Relaxed structures: Zn0.5625Cd0.4375Se/InP on InP(110)

Each layer is strained to the substrate's lattice, and an alloy is one quasirandom cell.

A superlattice of the two layers (Cd14In32P32Se32Zn18), relaxed in r2SCAN:
128
Lattice="8.3226 0 0 0 11.77 0 0 0 33.0795" pbc="T T T"
Zn 4.137 0.038 0.947
Zn 0.024 0.018 0.954
Se 6.357 4.492 0.989
Cd 4.128 5.947 0.955
Zn 0.023 5.98 0.962
Se 1.957 4.404 1.094
Se 2.079 10.352 1.085
Se 6.248 10.394 1.073
Se 4.039 1.49 2.953
Zn 2.002 2.875 3.026
Se 0.01 7.373 3.032
Se 4.171 7.597 3.023
Zn 6.315 8.842 3.006
Se 0.11 1.313 3.074
Cd 6.298 2.86 3.064
Zn 2.033 8.832 3.057
Se 1.958 4.385 4.968
Cd 4.109 5.92 5.047
Se 6.352 10.276 4.975
Se 6.348 4.525 5.103
Zn 0.034 5.939 5.064
Se 1.957 10.152 5.127
Zn 0.034 11.659 5.078
Cd 4.113 11.67 5.055
Cd 2.024 2.888 7.148
Se 0.001 1.197 7.156
Cd 6.306 2.89 7.173
Se 0.119 7.263 7.165
Se 4.039 7.47 7.167
Zn 2.018 8.83 7.205
Cd 6.3 8.824 7.18
Se 4.165 1.352 7.254
Se 6.352 4.53 9.226
Zn 0.031 5.931 9.237
Se 2.069 10.265 9.223
Zn 0.029 11.666 9.243
Se 1.948 4.397 9.312
Cd 4.11 5.911 9.279
Se 6.24 10.382 9.32
Zn 4.119 11.704 9.25
Se 4.036 1.484 11.158
Zn 2.005 2.881 11.234
Se 0.013 7.395 11.227
Zn 2.04 8.844 11.248
Zn 6.314 8.848 11.234
Se 0.115 1.312 11.261
Cd 6.296 2.863 11.27
Se 4.173 7.606 11.293
Se 1.961 4.381 13.177
Zn 0.038 5.925 13.231
Se 6.36 10.259 13.221
Se 6.358 4.516 13.323
Cd 4.116 5.897 13.293
Se 1.967 10.13 13.347
Zn 0.044 11.649 13.264
Cd 4.119 11.647 13.251
Se 0.005 1.293 15.287
Se 0.126 7.281 15.32
Se 4.166 1.42 15.396
Cd 2.034 3.006 15.45
Cd 6.301 2.997 15.492
Se 4.056 7.411 15.462
Zn 2.044 8.86 15.493
Cd 6.301 8.857 15.47
P 2.071 10.225 17.403
P 2.078 4.425 17.522
P 6.245 4.462 17.525
P 6.243 10.301 17.525
In 0.015 5.868 17.591
In 4.146 5.867 17.615
In 0.018 11.694 17.568
In 4.137 11.692 17.576
P 0.005 1.498 19.567
P 4.155 1.488 19.583
In 2.083 2.969 19.595
In 6.239 2.967 19.575
P 0.001 7.404 19.606
P 4.16 7.398 19.627
In 2.083 8.865 19.558
In 6.24 8.864 19.607
P 2.08 10.329 21.649
In 0 0.03 21.661
In 4.161 0.029 21.677
P 2.08 4.431 21.682
P 6.242 4.423 21.67
In 4.163 5.898 21.685
In 8.321 5.901 21.674
P 6.243 10.331 21.686
P 4.162 7.385 23.747
In 2.078 8.852 23.729
P 0.001 1.489 23.75
P 4.161 1.492 23.761
In 2.079 2.96 23.761
In 6.244 2.959 23.751
P 0 7.376 23.754
In 6.246 8.852 23.756
In 0.003 0.017 25.833
In 4.161 0.015 25.841
P 2.082 4.437 25.834
P 6.243 4.44 25.82
In 0.003 5.908 25.841
In 4.161 5.907 25.815
P 2.08 10.313 25.82
P 6.244 10.317 25.837
P 0.001 1.499 27.907
P 4.163 1.492 27.918
In 2.083 2.966 27.912
In 6.242 2.966 27.892
P 0.002 7.362 27.936
P 4.162 7.367 27.893
In 2.081 8.838 27.898
In 6.244 8.836 27.908
In -0.001 0.034 29.992
In 4.166 0.028 30.01
P 2.082 4.423 30.008
P 6.245 4.421 29.983
In 0.001 5.904 30.039
In 4.165 5.902 29.977
P 2.076 10.34 29.96
P 6.251 10.331 29.971
In 2.07 2.853 32.009
In 6.259 2.856 31.985
P 4.161 7.412 32.004
In 2.067 8.811 31.978
In 6.264 8.808 31.998
P 0.002 1.394 32.141
P 4.165 1.422 32.141
P 0.01 7.343 32.145
